Relaxed point defects in Sr4Li4AsSb3 (Pmn21)

Each is one defect in a periodic cell, named by the atoms that it adds and removes. Nearby atoms may have rearranged, and its site needn't be the most stable one. Unless it was free, the lattice is the bulk crystal's, which may come from another functional.

As in place of one Li atom (As5Li15Sb12Sr16, charge -4), relaxed in r2SCAN+rVV10:
48
Lattice="0 -8.3392 -7.9272 0 8.3392 -7.9272 9.4812 0 -7.9272" pbc="T T T"
Li 9.401 -1.273 -22.401
As 9.405 1.279 -21.592
Sr 9.445 -3.842 -19.77
Sr 7.091 -0.364 -19.822
Li 9.443 1.405 -18.725
Li 4.818 1.389 -18.48
Sb 7.171 2.948 -18.042
As 5.166 -1.029 -17.598
Li 7.09 -2.612 -17.079
Sr 2.456 -0.114 -16.082
Sr 7.246 0.458 -15.87
Sr 9.472 -4.655 -15.768
Sr 4.725 3.787 -15.832
Li 4.884 -1.393 -14.604
Li 9.463 -1.407 -14.518
Sb 7.132 -2.887 -14.061
Sb 7.087 5.466 -14.067
Sb 2.355 -2.843 -13.841
Sb 4.738 1.279 -13.698
As 9.473 1.303 -13.667
Li 2.253 2.545 -13.261
Li 7.154 2.707 -13.178
Li 7.229 -5.623 -13.103
Sr 2.385 -0.374 -11.882
Sr 7.073 -0.336 -11.944
Sr 4.743 -3.805 -11.81
Sr 4.572 4.592 -11.733
Li 9.389 1.465 -10.736
Li 4.746 1.247 -10.494
Sb 2.362 2.405 -10.218
Sb 2.36 -5.579 -10.082
Sb 7.029 2.948 -10.105
As 2.351 5.598 -9.868
Sb 0.023 -1.357 -9.695
As 4.71 -1.394 -9.682
Sb 9.121 -1.047 -9.668
Li 2.414 -2.723 -9.247
Li 6.968 -2.589 -9.17
Sr 0.271 4.082 -8.073
Sr 4.414 4.102 -8.111
Sr 2.323 0.29 -7.913
Sr 7.009 0.478 -7.894
Li 4.743 -1.478 -6.789
Sb 2.357 -2.891 -6.263
Sb 4.696 1.357 -5.734
Li 2.255 2.606 -5.196
Sr 2.379 -0.452 -3.882
Sr 0.192 -3.742 -3.82

As in place of one Li atom (As5Li15Sb12Sr16, charge -1, atomic moments summing to 0.4 μB), loosely relaxed in r2SCAN+rVV10:
48
Lattice="0 -8.3392 -7.9272 0 8.3392 -7.9272 9.4812 0 -7.9272" pbc="T T T"
Li 9.479 -1.362 -22.406
As 9.475 1.304 -21.659
Sr 7.063 -0.365 -19.856
Li 9.479 1.487 -18.836
Li 4.756 1.327 -18.455
Sb 7.142 2.821 -18.07
As 4.737 -1.325 -17.662
Li 6.98 -2.705 -17.197
Sr 7.374 0.21 -15.811
Sr 2.341 0.355 -15.84
Sr 4.802 3.706 -15.838
Li 4.758 -1.476 -14.81
Sb 7.007 -2.994 -14.128
Sb 2.385 -2.85 -14.116
Sb 7.085 5.464 -14.109
Sb 4.788 1.232 -13.682
As 9.445 1.665 -13.561
Li 7.212 -5.702 -13.17
Li 2.282 2.627 -13.164
Li 7.101 2.723 -13.144
Sr 0.009 -3.86 -11.919
Sr 2.428 -0.371 -11.92
Sr 7.142 -0.378 -11.911
Sr 4.757 -3.794 -11.836
Sr 4.714 4.556 -11.837
Li 9.472 1.492 -10.666
Li 4.737 1.333 -10.567
Sb 2.343 2.827 -10.15
Sb 2.399 -5.505 -10.124
Sb 7.087 2.852 -10.124
Sb 0.004 -1.364 -9.925
As 4.755 -1.31 -9.753
Sb 9.479 -1.288 -9.6
Li 2.504 -2.706 -9.265
Li 6.993 -2.663 -9.201
Li 2.47 5.681 -9.192
Sr 0.001 -4.447 -7.889
Sr 2.149 0.224 -7.924
Sr 7.128 0.358 -7.93
Sr 4.68 3.736 -7.925
Sr 0.001 3.85 -7.938
Li 4.721 -1.482 -6.896
Sb 2.479 -2.98 -6.224
As 0.086 -0.875 -5.901
Sb 4.692 1.238 -5.768
Li 2.372 2.696 -5.243
Sr 0.007 -3.652 -3.997
Sr 2.382 -0.37 -3.935

As in place of one Sr atom (As5Li16Sb12Sr15, charge +1), loosely relaxed in r2SCAN+rVV10:
48
Lattice="0 -8.3392 -7.9272 0 8.3392 -7.9272 9.4812 0 -7.9272" pbc="T T T"
Sr 7.024 -0.346 -19.835
Li 9.439 1.43 -18.773
Li 4.729 1.365 -18.485
Sb 7.121 2.817 -18.063
As 4.758 -1.344 -17.647
Li 7.028 -2.676 -17.069
Sr 2.416 0.304 -15.886
Sr 7.079 0.335 -15.889
Sr 4.759 3.875 -15.859
Sr 9.446 3.877 -15.834
Li 4.776 -1.492 -14.701
Li 0.052 -1.354 -14.432
Sb 2.387 -2.857 -14.105
Sb 7.156 -2.859 -14.108
Sb 7.145 5.49 -14.069
Sb 4.771 1.317 -13.658
As 0.026 1.245 -13.65
Li 2.294 2.582 -13.253
Li 7.2 2.711 -13.254
Li 7.23 -5.69 -13.174
Sr 9.463 -3.844 -11.862
Sr 2.503 -0.374 -11.859
Sr 7.041 -0.391 -11.879
Sr 0.084 -3.77 -11.824
Sr 4.749 -3.833 -11.832
Sr 4.81 4.524 -11.84
Li 4.747 1.247 -10.285
Sb 7.173 2.825 -10.163
Sb 2.362 -5.514 -10.141
Sb 2.32 2.653 -9.949
As 4.845 -1.389 -9.787
Sb 0.051 -1.202 -9.628
Li 7.053 -2.694 -9.271
Li 2.477 5.668 -9.188
Li 2.497 -2.389 -9.001
As 1.564 0.648 -7.997
Sr 7.157 0.251 -7.885
Sr 4.785 3.776 -7.865
Sr 0.045 -4.632 -7.818
Li 4.285 -1.113 -7.111
Li 0.135 -1.436 -6.649
Sb 2.38 -2.99 -6.063
As 0.096 1.287 -6.03
Sb 4.779 1.338 -5.739
Li 2.353 2.665 -5.401
Sr 2.442 -0.334 -4.067
Li 0.037 1.4 -2.507
Sb 0.04 -1.316 -1.824

As in place of one Sr atom (As5Li16Sb12Sr15, charge -3), loosely relaxed in r2SCAN+rVV10:
48
Lattice="0 -8.3392 -7.9272 0 8.3392 -7.9272 9.4812 0 -7.9272" pbc="T T T"
As 9.443 1.221 -21.652
Sr 7.089 -0.464 -19.796
Li 9.459 1.409 -18.771
Li 4.708 1.249 -18.271
Sb 7.134 2.734 -18.01
Sb 9.445 -1.383 -17.702
As 4.709 -1.388 -17.632
Li 6.955 -2.745 -17.161
Sr 9.434 -4.454 -15.787
Sr 7.24 0.179 -15.754
Sr 2.281 0.293 -15.84
Sr 4.731 3.894 -15.836
Li 4.709 -1.5 -14.732
Li 9.462 6.852 -14.541
Sb 2.336 -2.87 -14.067
Sb 7.034 -2.895 -14.055
Sb 7.14 5.402 -14.104
Sb 4.71 1.269 -13.788
As 9.306 1.363 -13.45
Li 2.227 2.644 -13.267
Li 7.255 -5.695 -13.185
Li 7.101 2.655 -13.185
Sr 0 -3.972 -11.878
Sr 9.436 -3.743 -11.893
Sr 6.982 -0.339 -11.852
Sr 4.695 4.494 -11.868
Sr 4.706 -3.918 -11.82
Sr 2.45 -0.332 -11.816
Li 9.395 1.405 -10.653
Sb 2.302 2.869 -10.362
Sb 2.332 -5.541 -10.03
Sb 7.004 2.766 -10.036
As 4.862 -1.546 -9.828
Li 4.538 1.161 -9.835
Sb 9.456 -1.318 -9.687
Li 2.407 5.633 -9.273
Li 7.123 -2.805 -9.205
Li 2.432 -2.523 -9.137
Sr 0.168 3.47 -7.858
Sr 4.657 3.798 -7.875
Sr 7.024 0.23 -7.846
As 3.157 1.315 -7.676
Li 4.075 -1.054 -7.296
Li 1.135 -0.349 -7.273
Sb 2.329 -2.897 -6.149
Li 2.269 2.547 -5.611
Sb 4.84 1.306 -5.442
Sr 2.313 -0.298 -4.063

As in place of one Sr atom (As5Li16Sb12Sr15, charge -5), loosely relaxed in r2SCAN+rVV10:
48
Lattice="0 -8.3392 -7.9272 0 8.3392 -7.9272 9.4812 0 -7.9272" pbc="T T T"
Sr 7.231 -0.353 -19.798
Li 4.811 1.282 -18.323
Sb 7.249 2.734 -17.954
Sb 9.34 -1.565 -17.746
As 4.772 -1.302 -17.622
Li 6.875 -2.818 -17.134
Sr 4.689 4.021 -15.877
Sr 7.183 0.184 -15.775
Sr 2.326 0.314 -15.836
Li 4.722 -1.58 -14.811
Sb 2.383 -2.866 -14.058
Sb 7.011 -2.941 -14.089
Sb 7.23 5.392 -14.093
As 0.033 1.23 -13.792
Sb 4.714 1.285 -13.782
As 9.265 1.311 -13.356
Li 2.284 2.726 -13.298
Li 7.297 -5.708 -13.189
Li 7.102 2.648 -13.181
Sr 0.086 -4.085 -11.904
Sr 9.449 -3.752 -11.921
Sr 6.96 -0.349 -11.854
Sr 4.787 4.609 -11.9
Sr 4.69 -3.979 -11.837
Sr 2.355 -0.243 -11.797
Li 9.399 1.349 -10.613
Sb 2.389 3.297 -10.53
Sb 2.375 -5.634 -10.036
Li 0.311 1.321 -10.028
Sb 6.97 2.714 -10.004
Li 4.395 1.119 -9.874
As 4.925 -1.544 -9.804
Sb 9.473 -1.331 -9.678
Li 2.493 5.714 -9.313
Li 7.181 -2.838 -9.208
Li 2.438 -1.812 -8.879
As 2.308 1.016 -8.288
Sr 0.023 -4.427 -7.921
Sr 0.229 3.517 -7.864
Sr 4.503 3.519 -7.869
Sr 7.102 0.175 -7.834
Li 3.907 -0.577 -7.222
Li 0.811 -0.565 -7.022
Li 0.044 6.834 -6.628
Sb 2.35 -2.856 -6.208
Li 2.265 2.018 -5.974
Sb 4.925 1.289 -5.45
Sr 2.414 -0.364 -3.965

As in place of one Sr atom (As5Li16Sb12Sr15, charge -2, atomic moments summing to 0.5 μB), relaxed in r2SCAN+rVV10:
48
Lattice="0 -8.3392 -7.9272 0 8.3392 -7.9272 9.4812 0 -7.9272" pbc="T T T"
Sr 7.205 -0.31 -19.806
Li 4.777 1.289 -18.41
Sb 7.172 2.801 -18.022
Sb 9.475 -1.462 -17.696
As 4.792 -1.324 -17.624
Li 7.032 -2.71 -17.123
Sr 2.419 0.271 -15.871
Sr 7.256 0.331 -15.787
Sr 4.801 3.946 -15.796
Li 4.821 -1.512 -14.766
Li 0.061 -1.403 -14.485
Sb 2.427 -2.875 -14.089
Sb 7.189 -2.873 -14.102
Sb 7.205 5.452 -14.044
As 0.046 1.217 -13.767
Sb 4.785 1.275 -13.695
As 9.315 1.455 -13.264
Li 7.273 -5.711 -13.22
Li 2.353 2.621 -13.219
Li 7.085 2.729 -13.122
Sr 0.083 -3.951 -11.862
Sr 4.748 -3.899 -11.854
Sr 7.064 -0.409 -11.864
Sr 2.387 -0.315 -11.838
Sr 4.773 4.628 -11.839
Li 4.746 1.318 -10.507
Sb 2.466 2.864 -10.201
Sb 7.127 2.759 -10.09
Sb 2.432 -5.541 -10.049
Li 0.134 1.373 -10.01
As 4.805 -1.401 -9.821
Li 7.088 -2.754 -9.307
Li 2.511 5.641 -9.283
Li 2.455 -2.617 -9.157
Sr 0.035 -4.675 -7.859
Sr 7.004 0.112 -7.869
Sr 4.749 3.708 -7.908
Sr 0.048 3.816 -7.877
Li 3.419 -0.386 -7.571
As 0.986 0.908 -7.447
Li 0.297 -1.517 -6.9
Sb 2.405 -2.983 -6.128
Sb 4.842 1.335 -5.659
Li 2.342 2.573 -5.671
Sr 2.355 -0.293 -4.163
Sr 0.066 -3.939 -3.936
Li 0.04 1.352 -2.584
Sb 0.043 -1.371 -1.792

As in place of one Sr atom (As5Li16Sb12Sr15, charge -4, atomic moments summing to 0.4 μB), loosely relaxed in r2SCAN+rVV10:
48
Lattice="0 -8.3392 -7.9272 0 8.3392 -7.9272 9.4812 0 -7.9272" pbc="T T T"
Sr 7.226 -0.33 -19.798
Li 4.79 1.274 -18.341
Sb 7.236 2.727 -17.936
Sb 9.392 -1.52 -17.703
As 4.749 -1.324 -17.621
Li 6.899 -2.788 -17.138
Sr 2.331 0.302 -15.857
Sr 9.443 -4.479 -15.8
Sr 4.76 3.955 -15.808
Sr 7.18 0.177 -15.728
Li 4.71 -1.555 -14.757
Sb 7.013 -2.929 -14.065
Sb 7.215 5.417 -14.069
Sb 2.376 -2.868 -14.026
As 0.018 1.234 -13.812
Sb 4.717 1.272 -13.765
As 9.298 1.333 -13.378
Li 2.279 2.683 -13.33
Li 7.269 -5.718 -13.202
Li 7.107 2.649 -13.161
Sr 0.045 -4.058 -11.882
Sr 9.44 -3.801 -11.909
Sr 6.98 -0.347 -11.861
Sr 4.768 4.605 -11.885
Sr 4.722 -3.983 -11.832
Sr 2.381 -0.271 -11.798
Li 9.4 1.374 -10.61
Sb 2.372 3.115 -10.481
Sb 2.375 -5.543 -10.011
Li 0.254 1.293 -9.953
Sb 6.973 2.724 -10.012
Li 4.477 1.146 -9.87
As 4.871 -1.54 -9.803
Li 2.478 5.689 -9.322
Li 7.16 -2.823 -9.213
Li 2.437 -2.538 -9.147
As 2.408 1.35 -8.207
Sr 7.086 0.167 -7.816
Sr 0.189 3.589 -7.821
Sr 4.561 3.611 -7.844
Li 3.838 -0.654 -7.436
Li 0.912 -0.474 -7.24
Li 0.045 6.865 -6.595
Sb 2.348 -2.861 -6.194
Li 2.291 2.356 -5.799
Sb 4.898 1.27 -5.476
Sr 2.351 -0.303 -4.056
Sb 0.001 -1.343 -1.77

Sb in place of one Li atom (As4Li15Sb13Sr16, charge -2), relaxed in r2SCAN+rVV10:
48
Lattice="0 -8.3392 -7.9272 0 8.3392 -7.9272 9.4812 0 -7.9272" pbc="T T T"
Li 9.464 -1.361 -22.401
As 9.459 1.281 -21.642
Sr 9.462 -3.836 -19.849
Sr 7.079 -0.362 -19.845
Li 4.796 1.339 -18.395
Sb 7.142 2.825 -18.079
As 4.782 -1.341 -17.62
Li 6.994 -2.709 -17.13
Sr 9.456 3.9 -15.886
Sr 9.472 -4.451 -15.791
Sr 7.398 0.234 -15.771
Sr 2.308 0.363 -15.82
Sr 4.804 3.673 -15.833
Li 4.769 -1.503 -14.796
Sb 6.953 -3.068 -14.108
Sb 2.369 -2.838 -14.124
Sb 7.053 5.504 -14.118
Sb 4.769 1.201 -13.689
As 9.247 1.909 -13.605
Li 7.19 -5.705 -13.178
Li 2.282 2.6 -13.159
Li 6.999 2.789 -13.127
Sr 9.478 -3.625 -11.952
Sr 7.145 -0.395 -11.961
Sr 4.725 -3.832 -11.864
Sr 2.411 -0.395 -11.934
Sr 4.717 4.557 -11.82
Li 0.001 1.495 -10.909
Li 9.472 1.477 -10.791
Li 4.748 1.339 -10.617
Sb 2.34 2.848 -10.17
Sb 2.389 -5.537 -10.139
Sb 7.079 2.854 -10.109
Sb 0.014 -1.353 -9.902
As 4.747 -1.31 -9.774
Sb 9.48 -1.286 -9.591
Li 2.503 -2.743 -9.246
Li 6.972 -2.657 -9.225
Li 2.475 5.681 -9.154
Sr 2.336 0.242 -8.05
Sr 7.122 0.354 -7.941
Sr 4.674 3.721 -7.91
Li 4.705 -1.522 -6.859
Sb 2.515 -3.12 -6.21
Sb 0.313 -0.715 -5.904
Sb 4.687 1.224 -5.766
Li 2.255 2.618 -5.279
Sr 2.577 -0.425 -3.816

Sb in place of one Li atom (As4Li15Sb13Sr16, charge -4), relaxed in r2SCAN+rVV10:
48
Lattice="0 -8.3392 -7.9272 0 8.3392 -7.9272 9.4812 0 -7.9272" pbc="T T T"
Li 9.428 -1.296 -22.405
As 9.429 1.291 -21.592
Sr 7.099 -0.355 -19.824
Sr 9.451 -3.815 -19.746
Li 9.451 1.395 -18.694
Li 4.823 1.421 -18.489
Sb 7.173 2.94 -18.033
As 5.162 -0.98 -17.607
Li 7.081 -2.603 -17.092
Sr 2.425 0.053 -16.01
Sr 7.229 0.444 -15.862
Sr 4.733 3.813 -15.826
Li 4.848 -1.401 -14.662
Li 9.474 -1.396 -14.517
Sb 7.128 -2.876 -14.072
Sb 7.104 5.471 -14.06
Sb 2.364 -2.853 -13.842
Sb 4.755 1.299 -13.684
Li 2.273 2.57 -13.239
Li 7.179 2.706 -13.172
Li 7.217 -5.637 -13.121
Sr 7.089 -0.325 -11.965
Sr 2.392 -0.363 -11.896
Sr 4.756 -3.779 -11.793
Sr 4.635 4.558 -11.77
Li 9.388 1.51 -10.747
Li 4.78 1.227 -10.496
Sb 2.392 2.377 -10.196
Sb 2.37 -5.544 -10.089
Sb 7.052 2.947 -10.088
Sb 2.332 5.576 -9.754
As 4.739 -1.395 -9.662
Sb 0.026 -1.339 -9.689
Sb 9.126 -0.984 -9.693
Li 2.426 -2.713 -9.26
Li 7.006 -2.592 -9.176
Sr 4.522 3.969 -7.995
Sr 2.348 0.255 -7.901
Sr 7.034 0.456 -7.875
Sr 0.19 3.93 -7.947
Sr 0 -4.629 -7.839
Li 4.751 -1.478 -6.774
Sb 2.36 -2.886 -6.248
As 0 1.309 -5.75
Sb 4.71 1.352 -5.722
Li 2.27 2.637 -5.199
Sr 0.122 -3.785 -3.868
Sr 2.381 -0.389 -3.922

Sb in place of one Li atom (As4Li15Sb13Sr16, charge -1, atomic moments summing to 0.4 μB), loosely relaxed in r2SCAN+rVV10:
48
Lattice="0 -8.3392 -7.9272 0 8.3392 -7.9272 9.4812 0 -7.9272" pbc="T T T"
Li 9.476 -1.361 -22.4
As 9.472 1.304 -21.648
Sr 7.078 -0.365 -19.862
Li 4.771 1.339 -18.447
Sb 7.136 2.828 -18.077
As 4.754 -1.316 -17.649
Li 6.994 -2.704 -17.185
Sr 7.317 0.25 -15.856
Sr 9.478 3.864 -15.855
Sr 9.48 -4.475 -15.812
Sr 2.326 0.361 -15.831
Sr 4.802 3.703 -15.843
Li 4.758 -1.475 -14.803
Sb 6.986 -3.032 -14.115
Sb 2.392 -2.84 -14.123
Sb 7.069 5.48 -14.113
Sb 4.782 1.231 -13.685
As 9.409 1.755 -13.564
Li 7.205 -5.71 -13.168
Li 2.289 2.614 -13.153
Li 7.09 2.742 -13.146
Sr 0.004 -3.844 -11.921
Sr 2.416 -0.378 -11.933
Sr 7.098 -0.376 -11.88
Sr 4.742 -3.804 -11.837
Sr 4.724 4.558 -11.819
Li 0.001 1.475 -10.892
Li 9.47 1.494 -10.724
Li 4.729 1.351 -10.585
Sb 2.349 2.838 -10.153
Sb 2.401 -5.511 -10.126
Sb 7.083 2.854 -10.12
Sb 0.006 -1.349 -9.932
As 4.744 -1.303 -9.752
Sb 9.479 -1.282 -9.589
Li 2.494 -2.715 -9.268
Li 6.991 -2.658 -9.198
Li 2.47 5.688 -9.175
Sr 2.242 0.254 -7.993
Sr 7.135 0.361 -7.929
Sr 4.684 3.741 -7.928
Li 4.72 -1.486 -6.879
Sb 2.503 -3.037 -6.215
Sb 0.124 -0.973 -5.961
Sb 4.691 1.236 -5.767
Li 2.345 2.685 -5.254
Sr 0.007 -3.699 -3.958
Sr 2.447 -0.371 -3.88

Sb in place of one Li atom (As4Li15Sb13Sr16, charge -3, atomic moments summing to 0.3 μB), loosely relaxed in r2SCAN+rVV10:
48
Lattice="0 -8.3392 -7.9272 0 8.3392 -7.9272 9.4812 0 -7.9272" pbc="T T T"
Li 9.438 -1.291 -22.413
As 9.433 1.312 -21.58
Sr 7.104 -0.333 -19.823
Sr 9.464 -3.787 -19.747
Li 9.459 1.407 -18.678
Li 4.805 1.428 -18.498
Sb 7.169 2.933 -18.022
As 5.083 -1.006 -17.631
Li 7.063 -2.61 -17.101
Sr 2.455 0.062 -15.992
Sr 7.202 0.411 -15.861
Sr 4.753 3.812 -15.82
Li 4.83 -1.41 -14.616
Li 9.476 -1.402 -14.531
Sb 7.11 -2.871 -14.092
Sb 7.108 5.481 -14.056
Sb 2.362 -2.834 -13.843
Sb 4.763 1.293 -13.684
Li 2.296 2.589 -13.253
Li 7.176 -5.645 -13.156
Li 7.174 2.708 -13.141
Sr 7.115 -0.329 -11.953
Sr 2.4 -0.347 -11.887
Sr 4.76 -3.762 -11.788
Sr 4.633 4.613 -11.759
Li 9.429 1.548 -10.78
Li 4.822 1.247 -10.529
Sb 2.443 2.411 -10.194
Sb 2.385 -5.528 -10.085
Sb 7.05 2.957 -10.11
Sb 2.123 5.394 -9.781
As 4.78 -1.353 -9.669
Sb 0.026 -1.324 -9.676
Sb 9.22 -0.937 -9.679
Li 2.448 -2.701 -9.248
Li 7.06 -2.596 -9.169
Sr 4.514 3.982 -7.978
Sr 0.001 -4.629 -7.857
Sr 2.365 0.263 -7.887
Sr 7.036 0.466 -7.899
Sr 0.135 3.837 -7.858
Li 4.764 -1.472 -6.779
Sb 2.368 -2.886 -6.249
As 0.005 1.293 -5.737
Sb 4.71 1.349 -5.721
Li 2.279 2.633 -5.167
Sr 0.034 -3.85 -3.968
Sr 2.393 -0.431 -3.916

Sb in place of one Sr atom (As4Li16Sb13Sr15, charge -1), loosely relaxed in r2SCAN+rVV10:
48
Lattice="0 -8.3392 -7.9272 0 8.3392 -7.9272 9.4812 0 -7.9272" pbc="T T T"
As 9.458 1.237 -21.661
Sr 7.114 -0.41 -19.862
Li 9.462 1.393 -18.678
Li 4.726 1.292 -18.434
Sb 7.099 2.788 -18.086
As 4.735 -1.365 -17.675
Sb 9.412 -1.362 -17.687
Li 6.988 -2.739 -17.171
Sr 2.345 0.3 -15.877
Sr 7.104 0.26 -15.904
Sr 4.636 3.884 -15.925
Li 4.743 -1.507 -14.738
Sb 7.103 5.443 -14.157
Sb 2.365 -2.853 -14.093
Sb 7.108 -2.898 -14.143
Sb 4.746 1.27 -13.742
As 9.438 1.263 -13.597
Li 7.247 -5.661 -13.25
Li 2.282 2.603 -13.249
Li 7.143 2.675 -13.246
Sr 0.002 -3.856 -11.869
Sr 9.474 -3.847 -11.914
Sr 7.053 -0.406 -11.917
Sr 4.749 4.501 -11.876
Sr 4.734 -3.792 -11.817
Sr 2.415 -0.365 -11.839
Li 9.478 1.373 -10.703
Li 4.731 1.263 -10.411
Sb 2.375 2.813 -10.306
Sb 2.36 -5.615 -10.199
Sb 7.103 2.784 -10.152
As 4.873 -1.369 -9.776
Li 2.455 5.643 -9.279
Li 7.081 -2.751 -9.214
Li 2.478 -1.584 -8.643
Sr 7.171 0.284 -7.966
Sr 0.079 -4.486 -7.949
Sr 0.102 3.684 -7.896
Sr 4.648 3.748 -7.922
Sb 2.285 1.148 -7.459
Li 4.554 -1.308 -6.915
Li 0.285 -1.192 -6.787
Li 0.009 6.912 -6.606
Sb 2.371 -2.965 -6.108
Sb 4.782 1.294 -5.694
Li 2.313 2.739 -5.235
Sr 2.391 -0.399 -4.021
Sb 0.018 -1.361 -1.798

Sb in place of one Sr atom (As4Li16Sb13Sr15, charge -3), loosely relaxed in r2SCAN+rVV10:
48
Lattice="0 -8.3392 -7.9272 0 8.3392 -7.9272 9.4812 0 -7.9272" pbc="T T T"
As 9.443 1.207 -21.671
Sr 9.476 -3.972 -19.818
Sr 7.129 -0.456 -19.811
Li 9.454 1.405 -18.779
Li 4.724 1.226 -18.312
Sb 7.129 2.734 -18.014
Sb 9.446 -1.381 -17.687
As 4.711 -1.4 -17.618
Li 6.957 -2.743 -17.161
Sr 4.65 3.895 -15.908
Sr 7.157 0.196 -15.79
Sr 2.273 0.292 -15.848
Li 4.693 -1.52 -14.729
Li 9.433 6.836 -14.597
Sb 2.319 -2.899 -14.087
Sb 7.039 -2.914 -14.09
Sb 7.081 5.417 -14.125
Sb 4.686 1.27 -13.776
As 9.261 1.363 -13.426
Li 2.212 2.633 -13.285
Li 7.26 -5.716 -13.217
Li 7.068 2.656 -13.185
Sr 9.403 -3.752 -11.9
Sr 2.419 -0.364 -11.852
Sr 7.004 -0.375 -11.896
Sr 4.705 4.503 -11.863
Sr 4.697 -3.934 -11.831
Li 9.377 1.389 -10.665
Sb 2.288 2.89 -10.428
Sb 2.323 -5.629 -10.099
Li 4.64 1.225 -10.095
Sb 7.018 2.807 -10.06
As 4.945 -1.557 -9.856
Sb 9.454 -1.333 -9.687
Li 2.399 5.626 -9.262
Li 7.138 -2.825 -9.198
Li 2.588 -1.725 -8.774
Sr 0.022 -4.397 -7.929
Sr 7.009 0.278 -7.912
Sb 3.032 1.164 -7.858
Sr 0.168 3.421 -7.867
Sr 4.668 3.777 -7.885
Li 0.856 -0.501 -7.056
Li 4.482 -1.285 -6.849
Sb 2.334 -2.894 -6.111
Li 2.257 2.529 -5.548
Sb 4.849 1.266 -5.425
Sr 2.319 -0.307 -4.003

Sb in place of one Sr atom (As4Li16Sb13Sr15, charge -5), relaxed in r2SCAN+rVV10:
48
Lattice="0 -8.3392 -7.9272 0 8.3392 -7.9272 9.4812 0 -7.9272" pbc="T T T"
Sr 7.038 -0.557 -19.77
Sb 7.137 2.892 -18.145
As 4.597 -1.152 -17.703
Li 9.48 -6.105 -17.559
Li 7.998 -3.443 -16.564
Sr 7.128 0.273 -15.951
Sr 2.114 0.6 -15.792
Sb 9.441 -5.229 -15.026
Li 9.472 -1.948 -14.879
Li 4.584 -1.247 -14.855
Sb 2.43 -2.9 -14.235
Sb 7.063 5.439 -14.222
Sb 6.917 -2.472 -14.035
Sb 4.641 1.433 -13.766
Li 7.126 2.775 -13.373
As 0.005 0.368 -13.263
Li 7.415 -5.816 -13.217
Li 2.047 2.52 -13.206
Sr 0.001 -3.802 -11.975
Sr 4.831 -3.678 -11.905
Sr 2.448 -0.562 -11.852
Sr 7.255 -0.048 -11.941
Sr 4.652 4.641 -11.907
Li 0.001 1.366 -10.825
Li 4.763 -6.931 -10.639
Li 4.707 1.409 -10.633
Sb 2.498 -5.403 -10.388
Sb 6.986 2.929 -10.39
Sb 2.343 2.885 -10.207
As 4.901 -1.156 -9.778
Sb 0.01 -1.293 -9.669
Li 7.042 -2.523 -9.238
Li 2.453 5.832 -9.224
Li 1.459 -3.474 -8.629
Sr 4.614 -4.347 -8.031
Sr 2.352 0.259 -8.007
Sr 0.007 3.769 -8.007
Sr 4.888 3.974 -8.011
Sr 7.339 0.555 -7.885
Li 4.881 -1.274 -6.865
Li 0.009 6.701 -6.679
Sb 2.543 -2.511 -6.106
As 0.007 1.488 -5.956
Sb 4.836 1.403 -5.849
Li 2.378 2.777 -5.438
Sr 0 -3.644 -4.138
Sr 2.23 -0.067 -4.002
Sb 0.004 -1.254 -1.799

Sb in place of one Sr atom (As4Li16Sb13Sr15, charge -2, atomic moments summing to 0.4 μB), relaxed in r2SCAN+rVV10:
48
Lattice="0 -8.3392 -7.9272 0 8.3392 -7.9272 9.4812 0 -7.9272" pbc="T T T"
As 9.44 1.219 -21.648
Sr 7.12 -0.431 -19.811
Li 9.447 1.418 -18.745
Li 4.703 1.228 -18.312
Sb 7.091 2.752 -18.026
Sb 9.442 -1.36 -17.672
As 4.704 -1.387 -17.611
Li 6.963 -2.727 -17.158
Sr 4.654 3.818 -15.865
Sr 7.154 0.203 -15.795
Sr 2.272 0.298 -15.836
Li 4.688 -1.524 -14.734
Li 9.419 6.873 -14.592
Sb 2.311 -2.915 -14.103
Sb 7.032 -2.914 -14.09
Sb 7.064 5.436 -14.123
Sb 4.689 1.258 -13.71
As 9.304 1.373 -13.488
Li 7.25 -5.7 -13.211
Li 2.207 2.625 -13.235
Li 7.085 2.663 -13.163
Sr 0.002 -3.939 -11.882
Sr 9.39 -3.757 -11.892
Sr 2.386 -0.383 -11.86
Sr 7.049 -0.381 -11.91
Sr 4.701 4.538 -11.851
Sr 4.677 -3.9 -11.839
Li 9.398 1.407 -10.685
Li 4.696 1.336 -10.35
Sb 2.276 2.899 -10.323
Sb 2.326 -5.61 -10.099
Sb 7.052 2.845 -10.094
As 4.884 -1.477 -9.846
Sb 9.438 -1.326 -9.685
Li 7.084 -2.776 -9.179
Li 2.392 5.634 -9.226
Li 2.547 -1.924 -8.796
Sb 3.261 0.937 -7.958
Sr 0.011 -4.416 -7.907
Sr 6.998 0.319 -7.944
Sr 0.058 3.526 -7.873
Sr 4.688 3.773 -7.901
Li 0.884 -0.531 -7.086
Li 4.571 -1.433 -6.763
Sb 2.331 -2.925 -6.098
Sb 4.819 1.283 -5.452
Li 2.241 2.531 -5.496
Sr 2.316 -0.331 -3.996
